Relaxed structures from a DFT study of RhF3 adsorbed on Si-terminated MnP-type RhSi(011) (axes b < a < c)

They can include metastable forms and reference structures, such as a clean host or a free molecule. Learned potentials proposed many of the starting structures, and made any amorphous part.

A slab (F3Rh49Si48), relaxed in rev-vdW-DF2 with the first 48 atoms held:
100
Lattice="13.2151 0 0 -5.5688 11.9845 0 0 0 25" pbc="T T F"
Si 12.645 1.027 6
Si 5.431 1.414 6
Si 7.949 4.023 6
Si 0.735 4.41 6
Si 3.253 7.019 6
Si 9.255 7.406 6
Si -1.443 10.016 6
Si 4.559 10.403 6
Rh 10.353 0.718 6.726
Rh 1.421 2.201 6.726
Rh 5.657 3.714 6.726
Rh 9.94 5.197 6.726
Rh 0.961 6.71 6.726
Rh 5.244 8.194 6.726
Rh -3.735 9.707 6.726
Rh 0.548 11.19 6.726
Rh 3.475 0.243 6.992
Rh 7.711 1.756 6.992
Rh -1.221 3.239 6.992
Rh 3.015 4.752 6.992
Rh 7.298 6.235 6.992
Rh -1.681 7.748 6.992
Rh 2.602 9.231 6.992
Rh 6.838 10.744 6.992
Si 3.701 2.543 7.718
Si 9.702 2.93 7.718
Si -0.995 5.539 7.718
Si 5.006 5.926 7.718
Si 7.524 8.535 7.718
Si 0.31 8.922 7.718
Si 2.828 11.531 7.718
Si -4.386 11.918 7.718
Si 0.161 2.173 8.795
Si 6.162 2.559 8.795
Si 8.68 5.169 8.795
Si 1.466 5.556 8.795
Si 3.984 8.165 8.795
Si -3.23 8.552 8.795
Si -0.712 11.161 8.795
Si 5.289 11.548 8.795
Rh 6.848 0.35 9.521
Rh 11.084 1.863 9.521
Rh 2.152 3.346 9.521
Rh 6.388 4.859 9.521
Rh -2.544 6.343 9.521
Rh 1.692 7.856 9.521
Rh 5.975 9.339 9.521
Rh -3.004 10.852 9.521
Rh 4.229 1.397 9.711
Rh 8.44 2.921 9.734
Rh -0.472 4.391 9.729
Rh 3.744 5.915 9.729
Rh 8.058 7.398 9.737
Rh -0.954 8.914 9.733
Rh 3.357 10.384 9.73
Rh 7.561 11.903 9.744
Si 1.937 1.083 10.45
Si 9.127 0.706 10.479
Si 4.431 3.699 10.49
Si 10.449 4.08 10.476
Si -0.272 6.7 10.48
Si 5.77 7.075 10.466
Si 8.248 9.7 10.506
Si 1.059 10.071 10.472
Si 5.625 0.469 11.656
Si 11.709 0.766 11.654
Si 0.925 3.461 11.67
Si 7.008 3.792 11.67
Si 9.423 6.464 11.668
Si 2.293 6.769 11.655
Si 4.787 9.424 11.683
Si -2.425 9.787 11.689
Rh 3.329 0.177 12.189
Rh -1.38 3.153 12.243
Rh 2.446 9.15 12.237
Rh 7.72 1.576 12.259
Rh 3.014 4.56 12.262
Rh 7.12 6.156 12.254
Rh -1.687 7.575 12.253
Rh 6.858 10.552 12.298
Rh 0.718 1.148 12.445
Rh 4.514 7.135 12.425
Rh 5.024 2.64 12.511
Rh 9.241 4.16 12.496
Rh 0.312 5.635 12.503
Rh 8.812 8.63 12.522
Rh -0.163 10.151 12.48
Rh 4.147 11.611 12.492
Si 9.945 1.939 13.038
Si 2.711 2.314 13.042
Si -1.986 5.337 13.035
Si 0.544 7.947 13.04
Si 1.84 11.321 13.03
Si 5.241 4.951 13.064
Si 6.498 8.276 13.232
Si -4.096 10.974 13.218
F 6.067 8.403 14.891
Rh 7.722 9.709 14.858
F -3.769 10.945 14.897
F 7.657 9.791 16.739

A slab (F3Rh49Si48), relaxed in rev-vdW-DF2 with the first 48 atoms held:
100
Lattice="13.2151 0 0 -5.5688 11.9845 0 0 0 25" pbc="T T F"
Si 12.645 1.027 6
Si 5.431 1.414 6
Si 7.949 4.023 6
Si 0.735 4.41 6
Si 3.253 7.019 6
Si 9.255 7.406 6
Si -1.443 10.016 6
Si 4.559 10.403 6
Rh 10.353 0.718 6.726
Rh 1.421 2.201 6.726
Rh 5.657 3.714 6.726
Rh 9.94 5.197 6.726
Rh 0.961 6.71 6.726
Rh 5.244 8.194 6.726
Rh -3.735 9.707 6.726
Rh 0.548 11.19 6.726
Rh 3.475 0.243 6.992
Rh 7.711 1.756 6.992
Rh -1.221 3.239 6.992
Rh 3.015 4.752 6.992
Rh 7.298 6.235 6.992
Rh -1.681 7.748 6.992
Rh 2.602 9.231 6.992
Rh 6.838 10.744 6.992
Si 3.701 2.543 7.718
Si 9.702 2.93 7.718
Si -0.995 5.539 7.718
Si 5.006 5.926 7.718
Si 7.524 8.535 7.718
Si 0.31 8.922 7.718
Si 2.828 11.531 7.718
Si -4.386 11.918 7.718
Si 0.161 2.173 8.795
Si 6.162 2.559 8.795
Si 8.68 5.169 8.795
Si 1.466 5.556 8.795
Si 3.984 8.165 8.795
Si -3.23 8.552 8.795
Si -0.712 11.161 8.795
Si 5.289 11.548 8.795
Rh 6.848 0.35 9.521
Rh 11.084 1.863 9.521
Rh 2.152 3.346 9.521
Rh 6.388 4.859 9.521
Rh -2.544 6.343 9.521
Rh 1.692 7.856 9.521
Rh 5.975 9.339 9.521
Rh -3.004 10.852 9.521
Rh 4.23 1.396 9.73
Rh 8.434 2.914 9.744
Rh -0.467 4.393 9.711
Rh 3.744 5.917 9.734
Rh 8.047 7.387 9.729
Rh -0.952 8.911 9.729
Rh 3.361 10.393 9.736
Rh 7.565 11.91 9.733
Si 10.457 4.078 10.45
Si 9.121 0.71 10.506
Si 1.932 1.082 10.471
Si 4.431 3.702 10.478
Si -0.265 6.696 10.489
Si 5.753 7.076 10.476
Si 8.246 9.697 10.48
Si 1.074 10.071 10.466
Si 5.659 0.434 11.683
Si 11.663 0.798 11.689
Si 0.929 3.464 11.656
Si 7.013 3.762 11.654
Si 9.444 6.457 11.67
Si 2.312 6.787 11.669
Si 4.727 9.461 11.668
Si -2.404 9.764 11.654
Rh 3.319 0.161 12.237
Rh -1.368 3.172 12.19
Rh 7.139 6.149 12.243
Rh 7.729 1.562 12.297
Rh 3.024 4.571 12.258
Rh -1.683 7.555 12.262
Rh 2.424 9.152 12.254
Rh 6.832 10.571 12.254
Rh 9.237 4.144 12.444
Rh -0.183 10.13 12.424
Rh 0.71 1.162 12.48
Rh 5.02 2.623 12.492
Rh 0.328 5.636 12.51
Rh 4.544 7.156 12.495
Rh 8.83 8.631 12.503
Rh 4.115 11.627 12.523
Si 2.713 2.332 13.029
Si 5.249 4.935 13.037
Si -1.985 5.31 13.042
Si 6.532 8.333 13.035
Si -4.152 10.943 13.041
Si 0.544 7.945 13.063
Si 9.991 1.986 13.219
Si 1.802 11.271 13.233
Rh 8.583 0.724 14.858
F 10.305 1.962 14.9
F 1.364 11.396 14.889
F 8.52 0.81 16.74

A slab (F3Rh49Si48), relaxed in rev-vdW-DF2 with the first 48 atoms held:
100
Lattice="13.2151 0 0 -5.5688 11.9845 0 0 0 25" pbc="T T F"
Si 12.645 1.027 6
Si 5.431 1.414 6
Si 7.949 4.023 6
Si 0.735 4.41 6
Si 3.253 7.019 6
Si 9.255 7.406 6
Si -1.443 10.016 6
Si 4.559 10.403 6
Rh 10.353 0.718 6.726
Rh 1.421 2.201 6.726
Rh 5.657 3.714 6.726
Rh 9.94 5.197 6.726
Rh 0.961 6.71 6.726
Rh 5.244 8.194 6.726
Rh -3.735 9.707 6.726
Rh 0.548 11.19 6.726
Rh 3.475 0.243 6.992
Rh 7.711 1.756 6.992
Rh -1.221 3.239 6.992
Rh 3.015 4.752 6.992
Rh 7.298 6.235 6.992
Rh -1.681 7.748 6.992
Rh 2.602 9.231 6.992
Rh 6.838 10.744 6.992
Si 3.701 2.543 7.718
Si 9.702 2.93 7.718
Si -0.995 5.539 7.718
Si 5.006 5.926 7.718
Si 7.524 8.535 7.718
Si 0.31 8.922 7.718
Si 2.828 11.531 7.718
Si -4.386 11.918 7.718
Si 0.161 2.173 8.795
Si 6.162 2.559 8.795
Si 8.68 5.169 8.795
Si 1.466 5.556 8.795
Si 3.984 8.165 8.795
Si -3.23 8.552 8.795
Si -0.712 11.161 8.795
Si 5.289 11.548 8.795
Rh 6.848 0.35 9.521
Rh 11.084 1.863 9.521
Rh 2.152 3.346 9.521
Rh 6.388 4.859 9.521
Rh -2.544 6.343 9.521
Rh 1.692 7.856 9.521
Rh 5.975 9.339 9.521
Rh -3.004 10.852 9.521
Rh 4.214 1.392 9.736
Rh 8.429 2.913 9.715
Rh -0.466 4.389 9.701
Rh 3.746 5.918 9.734
Rh 8.052 7.387 9.728
Rh -0.954 8.897 9.74
Rh 3.352 10.386 9.74
Rh 7.565 11.906 9.731
Si 10.438 4.111 10.427
Si 9.124 0.713 10.481
Si 1.898 1.074 10.541
Si 4.431 3.698 10.478
Si -0.273 6.681 10.535
Si 5.757 7.077 10.475
Si 8.263 9.692 10.482
Si 1.05 10.068 10.48
Si 0.942 3.464 11.599
Si 5.617 0.466 11.665
Si 11.706 0.797 11.661
Si 7.003 3.781 11.656
Si 9.493 6.437 11.709
Si 2.296 6.783 11.652
Si 4.742 9.456 11.664
Si -2.376 9.772 11.67
Rh -1.381 3.125 12.091
Rh 3.036 4.58 12.247
Rh 7.152 6.164 12.242
Rh 6.851 10.575 12.246
Rh 3.315 0.179 12.282
Rh 7.728 1.568 12.251
Rh -1.68 7.55 12.317
Rh 2.434 9.149 12.26
Rh 9.228 4.147 12.403
Rh 5.029 2.645 12.51
Rh 0.337 5.625 12.537
Rh 4.545 7.162 12.494
Rh 8.848 8.635 12.508
Rh -0.153 10.158 12.502
Rh 4.163 11.646 12.487
Rh 0.721 1.225 12.631
Si 5.258 4.956 13.043
Si 6.544 8.341 13.035
Si 2.741 2.365 13.068
Si 0.527 7.943 13.084
Si -4.146 10.957 13.057
Si 1.852 11.339 13.05
Si 9.931 1.985 13.174
Si -2.055 5.322 13.37
Rh -1.132 3.595 14.596
F 0.575 4.551 14.632
F -0.085 1.732 14.726
F 10.331 2.236 14.795
